Relaxed structures from a DFT study of SiH3Cl adsorbed on Si-terminated tetragonal MoSi2(112)

They can include metastable forms and reference structures, such as a clean host or a free molecule. Learned potentials proposed many of the starting structures, and made any amorphous part.

A slab (ClH3Mo24Si61), relaxed in rev-vdW-DF2 with the first 48 atoms held:
89
Lattice="12.8556 0 0 -3.222 9.6417 0 0 0 25" pbc="T T F"
Si 3.178 3.18 6
Si 9.606 3.18 6
Si -0.039 6.394 6
Si 6.389 6.394 6
Si 3.172 9.608 6
Si 9.6 9.608 6
Si 5.609 2.397 6.673
Si 12.036 2.397 6.673
Si 2.392 5.611 6.673
Si 8.82 5.611 6.673
Si -0.825 8.825 6.673
Si 5.603 8.825 6.673
Mo 1.581 1.583 7.321
Mo 8.009 1.583 7.321
Mo 4.793 4.797 7.321
Mo 11.22 4.797 7.321
Mo 1.576 8.011 7.321
Mo 8.004 8.011 7.321
Si 3.982 0.769 7.968
Si 10.41 0.769 7.968
Si 0.765 3.983 7.968
Si 7.193 3.983 7.968
Si 3.977 7.197 7.968
Si 10.404 7.197 7.968
Si 3.196 3.199 8.641
Si 9.624 3.199 8.641
Si -0.02 6.413 8.641
Si 6.407 6.413 8.641
Si 3.191 9.627 8.641
Si 9.619 9.627 8.641
Mo 5.597 2.385 9.289
Mo 12.024 2.385 9.289
Mo 2.38 5.599 9.289
Mo 8.808 5.599 9.289
Mo -0.836 8.813 9.289
Mo 5.591 8.813 9.289
Si 1.57 1.571 9.937
Si 7.997 1.571 9.937
Si 4.781 4.785 9.937
Si 11.209 4.785 9.937
Si 1.564 7.999 9.937
Si 7.992 7.999 9.937
Si 4 0.787 10.609
Si 10.428 0.787 10.609
Si 0.784 4.001 10.609
Si 7.212 4.001 10.609
Si 3.995 7.215 10.609
Si 10.423 7.215 10.609
Mo 3.188 3.188 11.262
Mo 9.616 3.19 11.265
Mo -0.028 6.403 11.262
Mo 6.399 6.403 11.262
Mo 3.183 9.617 11.262
Mo 9.613 9.617 11.268
Si 12.031 2.41 11.831
Si 2.394 5.619 11.85
Si 5.608 2.403 11.851
Si 8.819 5.616 11.852
Si -0.823 8.828 11.853
Si 5.601 8.831 11.85
Si 1.6 1.569 12.717
Si 8.019 1.571 12.731
Si 4.803 4.783 12.732
Si 11.229 4.786 12.735
Si 1.588 7.999 12.729
Si 8.013 7.996 12.725
Mo 4.024 0.808 13.169
Mo 10.451 0.807 13.164
Mo 0.809 4.022 13.164
Mo 7.236 4.022 13.168
Mo -2.408 7.235 13.169
Mo 4.019 7.236 13.169
Si 3.22 3.149 13.862
Si 9.651 3.146 13.867
Si 0.007 6.365 13.857
Si 6.433 6.364 13.86
Si 3.216 9.578 13.86
Si 9.639 9.564 13.868
Si -0.576 2.277 14.282
Si 5.824 2.302 14.329
Si 2.608 5.513 14.327
Si 9.033 5.514 14.331
Si -0.611 8.729 14.334
Si 5.826 8.728 14.325
H -1.393 5.059 16.42
H 0.89 4.556 17.189
Cl 11.86 2.347 17.404
Si -0.562 4.388 17.456
H -0.916 4.859 18.821

A slab (ClH3Mo24Si61), relaxed in rev-vdW-DF2 with the first 48 atoms held:
89
Lattice="12.8556 0 0 -3.222 9.6417 0 0 0 25" pbc="T T F"
Si 3.178 3.18 6
Si 9.606 3.18 6
Si -0.039 6.394 6
Si 6.389 6.394 6
Si 3.172 9.608 6
Si 9.6 9.608 6
Si 5.609 2.397 6.673
Si 12.036 2.397 6.673
Si 2.392 5.611 6.673
Si 8.82 5.611 6.673
Si -0.825 8.825 6.673
Si 5.603 8.825 6.673
Mo 1.581 1.583 7.321
Mo 8.009 1.583 7.321
Mo 4.793 4.797 7.321
Mo 11.22 4.797 7.321
Mo 1.576 8.011 7.321
Mo 8.004 8.011 7.321
Si 3.982 0.769 7.968
Si 10.41 0.769 7.968
Si 0.765 3.983 7.968
Si 7.193 3.983 7.968
Si 3.977 7.197 7.968
Si 10.404 7.197 7.968
Si 3.196 3.199 8.641
Si 9.624 3.199 8.641
Si -0.02 6.413 8.641
Si 6.407 6.413 8.641
Si 3.191 9.627 8.641
Si 9.619 9.627 8.641
Mo 5.597 2.385 9.289
Mo 12.024 2.385 9.289
Mo 2.38 5.599 9.289
Mo 8.808 5.599 9.289
Mo -0.836 8.813 9.289
Mo 5.591 8.813 9.289
Si 1.57 1.571 9.937
Si 7.997 1.571 9.937
Si 4.781 4.785 9.937
Si 11.209 4.785 9.937
Si 1.564 7.999 9.937
Si 7.992 7.999 9.937
Si 4 0.787 10.609
Si 10.428 0.787 10.609
Si 0.784 4.001 10.609
Si 7.212 4.001 10.609
Si 3.995 7.215 10.609
Si 10.423 7.215 10.609
Mo 3.188 3.188 11.262
Mo 9.616 3.19 11.265
Mo -0.028 6.403 11.262
Mo 6.399 6.403 11.262
Mo 3.183 9.617 11.262
Mo 9.612 9.617 11.268
Si 12.031 2.41 11.831
Si 2.394 5.619 11.85
Si 5.608 2.403 11.851
Si 8.819 5.616 11.852
Si -0.823 8.828 11.853
Si 5.601 8.831 11.85
Si 1.6 1.569 12.718
Si 8.019 1.571 12.731
Si 4.803 4.783 12.732
Si 11.229 4.786 12.735
Si 1.587 8 12.729
Si 8.013 7.997 12.725
Mo 4.024 0.808 13.169
Mo 10.451 0.807 13.164
Mo 0.809 4.023 13.163
Mo 7.236 4.022 13.168
Mo -2.408 7.235 13.168
Mo 4.019 7.236 13.169
Si 3.22 3.15 13.862
Si 9.65 3.147 13.866
Si 0.007 6.365 13.856
Si 6.433 6.364 13.86
Si 3.216 9.579 13.86
Si 9.639 9.565 13.868
Si -0.578 2.279 14.283
Si 5.824 2.303 14.33
Si 2.607 5.514 14.327
Si 9.031 5.515 14.332
Si -0.612 8.73 14.334
Si 5.825 8.729 14.325
H -1.375 5.1 16.417
H 0.902 4.58 17.19
Cl 11.852 2.388 17.414
Si -0.551 4.426 17.456
H -0.902 4.908 18.818

A slab (ClH3Mo24Si61), relaxed in rev-vdW-DF2 with the first 48 atoms held:
89
Lattice="12.8556 0 0 -3.222 9.6417 0 0 0 25" pbc="T T F"
Si 3.178 3.18 6
Si 9.606 3.18 6
Si -0.039 6.394 6
Si 6.389 6.394 6
Si 3.172 9.608 6
Si 9.6 9.608 6
Si 5.609 2.397 6.673
Si 12.036 2.397 6.673
Si 2.392 5.611 6.673
Si 8.82 5.611 6.673
Si -0.825 8.825 6.673
Si 5.603 8.825 6.673
Mo 1.581 1.583 7.321
Mo 8.009 1.583 7.321
Mo 4.793 4.797 7.321
Mo 11.22 4.797 7.321
Mo 1.576 8.011 7.321
Mo 8.004 8.011 7.321
Si 3.982 0.769 7.968
Si 10.41 0.769 7.968
Si 0.765 3.983 7.968
Si 7.193 3.983 7.968
Si 3.977 7.197 7.968
Si 10.404 7.197 7.968
Si 3.196 3.199 8.641
Si 9.624 3.199 8.641
Si -0.02 6.413 8.641
Si 6.407 6.413 8.641
Si 3.191 9.627 8.641
Si 9.619 9.627 8.641
Mo 5.597 2.385 9.289
Mo 12.024 2.385 9.289
Mo 2.38 5.599 9.289
Mo 8.808 5.599 9.289
Mo -0.836 8.813 9.289
Mo 5.591 8.813 9.289
Si 1.57 1.571 9.937
Si 7.997 1.571 9.937
Si 4.781 4.785 9.937
Si 11.209 4.785 9.937
Si 1.564 7.999 9.937
Si 7.992 7.999 9.937
Si 4 0.787 10.609
Si 10.428 0.787 10.609
Si 0.784 4.001 10.609
Si 7.212 4.001 10.609
Si 3.995 7.215 10.609
Si 10.423 7.215 10.609
Mo 3.188 3.19 11.265
Mo 9.616 3.188 11.262
Mo -0.028 6.403 11.262
Mo 6.399 6.403 11.262
Mo 3.185 9.617 11.268
Mo 9.611 9.617 11.262
Si 5.604 2.41 11.831
Si 8.822 5.619 11.85
Si 12.036 2.403 11.851
Si 2.392 5.616 11.852
Si -0.827 8.831 11.85
Si 5.605 8.828 11.853
Si 1.591 1.571 12.731
Si 8.028 1.569 12.717
Si 4.802 4.786 12.735
Si 11.23 4.783 12.732
Si 1.585 7.997 12.725
Si 8.015 7.999 12.729
Mo 4.023 0.807 13.164
Mo 10.451 0.808 13.169
Mo 0.808 4.022 13.168
Mo 7.237 4.022 13.163
Mo -2.409 7.236 13.169
Mo 4.02 7.235 13.169
Si 3.223 3.147 13.866
Si 9.648 3.15 13.862
Si 0.005 6.364 13.86
Si 6.435 6.365 13.857
Si 3.211 9.565 13.869
Si 9.644 9.578 13.86
Si -0.603 2.302 14.329
Si 5.851 2.278 14.283
Si 2.604 5.515 14.332
Si 9.035 5.514 14.327
Si -0.602 8.729 14.325
Si 5.816 8.729 14.334
H 5.045 5.088 16.414
H 7.325 4.574 17.184
Cl 5.426 2.376 17.407
Si 5.873 4.415 17.452
H 5.522 4.894 18.815

A slab (ClH3Mo24Si61), relaxed in rev-vdW-DF2 with the first 48 atoms held:
89
Lattice="12.8556 0 0 -3.222 9.6417 0 0 0 25" pbc="T T F"
Si 3.178 3.18 6
Si 9.606 3.18 6
Si -0.039 6.394 6
Si 6.389 6.394 6
Si 3.172 9.608 6
Si 9.6 9.608 6
Si 5.609 2.397 6.673
Si 12.036 2.397 6.673
Si 2.392 5.611 6.673
Si 8.82 5.611 6.673
Si -0.825 8.825 6.673
Si 5.603 8.825 6.673
Mo 1.581 1.583 7.321
Mo 8.009 1.583 7.321
Mo 4.793 4.797 7.321
Mo 11.22 4.797 7.321
Mo 1.576 8.011 7.321
Mo 8.004 8.011 7.321
Si 3.982 0.769 7.968
Si 10.41 0.769 7.968
Si 0.765 3.983 7.968
Si 7.193 3.983 7.968
Si 3.977 7.197 7.968
Si 10.404 7.197 7.968
Si 3.196 3.199 8.641
Si 9.624 3.199 8.641
Si -0.02 6.413 8.641
Si 6.407 6.413 8.641
Si 3.191 9.627 8.641
Si 9.619 9.627 8.641
Mo 5.597 2.385 9.289
Mo 12.024 2.385 9.289
Mo 2.38 5.599 9.289
Mo 8.808 5.599 9.289
Mo -0.836 8.813 9.289
Mo 5.591 8.813 9.289
Si 1.57 1.571 9.937
Si 7.997 1.571 9.937
Si 4.781 4.785 9.937
Si 11.209 4.785 9.937
Si 1.564 7.999 9.937
Si 7.992 7.999 9.937
Si 4 0.787 10.609
Si 10.428 0.787 10.609
Si 0.784 4.001 10.609
Si 7.212 4.001 10.609
Si 3.995 7.215 10.609
Si 10.423 7.215 10.609
Mo 3.188 3.189 11.262
Mo 9.616 3.189 11.262
Mo -0.026 6.403 11.268
Mo 6.4 6.403 11.262
Mo 3.183 9.616 11.262
Mo 9.61 9.618 11.264
Si 5.61 2.405 11.85
Si -0.83 8.838 11.831
Si 12.036 2.402 11.852
Si 2.393 5.614 11.853
Si 8.817 5.617 11.85
Si 5.603 8.831 11.851
Si 1.59 1.572 12.735
Si 8.019 1.569 12.732
Si 4.804 4.785 12.729
Si 11.229 4.782 12.725
Si 1.595 7.997 12.717
Si 8.013 7.998 12.73
Mo 4.026 0.808 13.164
Mo 10.452 0.808 13.168
Mo 0.809 4.021 13.169
Mo 7.236 4.022 13.169
Mo -2.41 7.235 13.164
Mo 4.018 7.236 13.169
Si 3.224 3.151 13.857
Si 9.649 3.15 13.86
Si -0.001 6.351 13.868
Si 6.433 6.364 13.86
Si 3.215 9.577 13.862
Si 9.645 9.574 13.866
Si -0.607 2.3 14.332
Si 5.824 2.3 14.327
Si 2.606 5.515 14.334
Si 9.042 5.515 14.325
Si -0.583 8.705 14.283
Si 5.819 8.73 14.329
H 1.819 1.851 16.419
H 4.09 1.314 17.203
Cl -1.051 8.772 17.398
Si 2.633 1.166 17.459
H 2.276 1.638 18.823

A slab (ClH3Mo24Si61), relaxed in rev-vdW-DF2 with the first 48 atoms held:
89
Lattice="12.8556 0 0 -3.222 9.6417 0 0 0 25" pbc="T T F"
Si 3.178 3.18 6
Si 9.606 3.18 6
Si -0.039 6.394 6
Si 6.389 6.394 6
Si 3.172 9.608 6
Si 9.6 9.608 6
Si 5.609 2.397 6.673
Si 12.036 2.397 6.673
Si 2.392 5.611 6.673
Si 8.82 5.611 6.673
Si -0.825 8.825 6.673
Si 5.603 8.825 6.673
Mo 1.581 1.583 7.321
Mo 8.009 1.583 7.321
Mo 4.793 4.797 7.321
Mo 11.22 4.797 7.321
Mo 1.576 8.011 7.321
Mo 8.004 8.011 7.321
Si 3.982 0.769 7.968
Si 10.41 0.769 7.968
Si 0.765 3.983 7.968
Si 7.193 3.983 7.968
Si 3.977 7.197 7.968
Si 10.404 7.197 7.968
Si 3.196 3.199 8.641
Si 9.624 3.199 8.641
Si -0.02 6.413 8.641
Si 6.407 6.413 8.641
Si 3.191 9.627 8.641
Si 9.619 9.627 8.641
Mo 5.597 2.385 9.289
Mo 12.024 2.385 9.289
Mo 2.38 5.599 9.289
Mo 8.808 5.599 9.289
Mo -0.836 8.813 9.289
Mo 5.591 8.813 9.289
Si 1.57 1.571 9.937
Si 7.997 1.571 9.937
Si 4.781 4.785 9.937
Si 11.209 4.785 9.937
Si 1.564 7.999 9.937
Si 7.992 7.999 9.937
Si 4 0.787 10.609
Si 10.428 0.787 10.609
Si 0.784 4.001 10.609
Si 7.212 4.001 10.609
Si 3.995 7.215 10.609
Si 10.423 7.215 10.609
Mo 3.189 3.19 11.261
Mo 9.616 3.189 11.262
Mo -0.028 6.403 11.262
Mo 6.4 6.403 11.262
Mo 3.184 9.617 11.265
Mo 9.611 9.617 11.264
Si 5.608 2.406 11.842
Si -0.827 8.832 11.848
Si 12.037 2.402 11.853
Si 2.392 5.617 11.853
Si 8.82 5.618 11.85
Si 5.604 8.83 11.852
Si 1.59 1.572 12.734
Si 8.022 1.571 12.727
Si 4.803 4.788 12.728
Si 11.23 4.785 12.73
Si 1.587 7.997 12.725
Si 8.014 8 12.733
Mo 4.024 0.807 13.158
Mo 10.452 0.808 13.168
Mo 0.808 4.023 13.165
Mo 7.236 4.022 13.168
Mo -2.409 7.236 13.168
Mo 4.018 7.235 13.169
Si 3.224 3.151 13.855
Si 9.648 3.153 13.86
Si 0.005 6.362 13.86
Si 6.432 6.367 13.861
Si 3.21 9.577 13.866
Si 9.644 9.582 13.863
Si -0.618 2.314 14.334
Si 5.818 2.301 14.311
Si 2.602 5.515 14.334
Si 9.027 5.521 14.328
Si -0.6 8.726 14.318
Si 5.809 8.737 14.33
H 2.109 2.191 16.365
H -0.772 9.637 17.401
Si 2.697 1.458 17.52
Cl 4.752 1.775 17.523
H 2.17 1.983 18.807
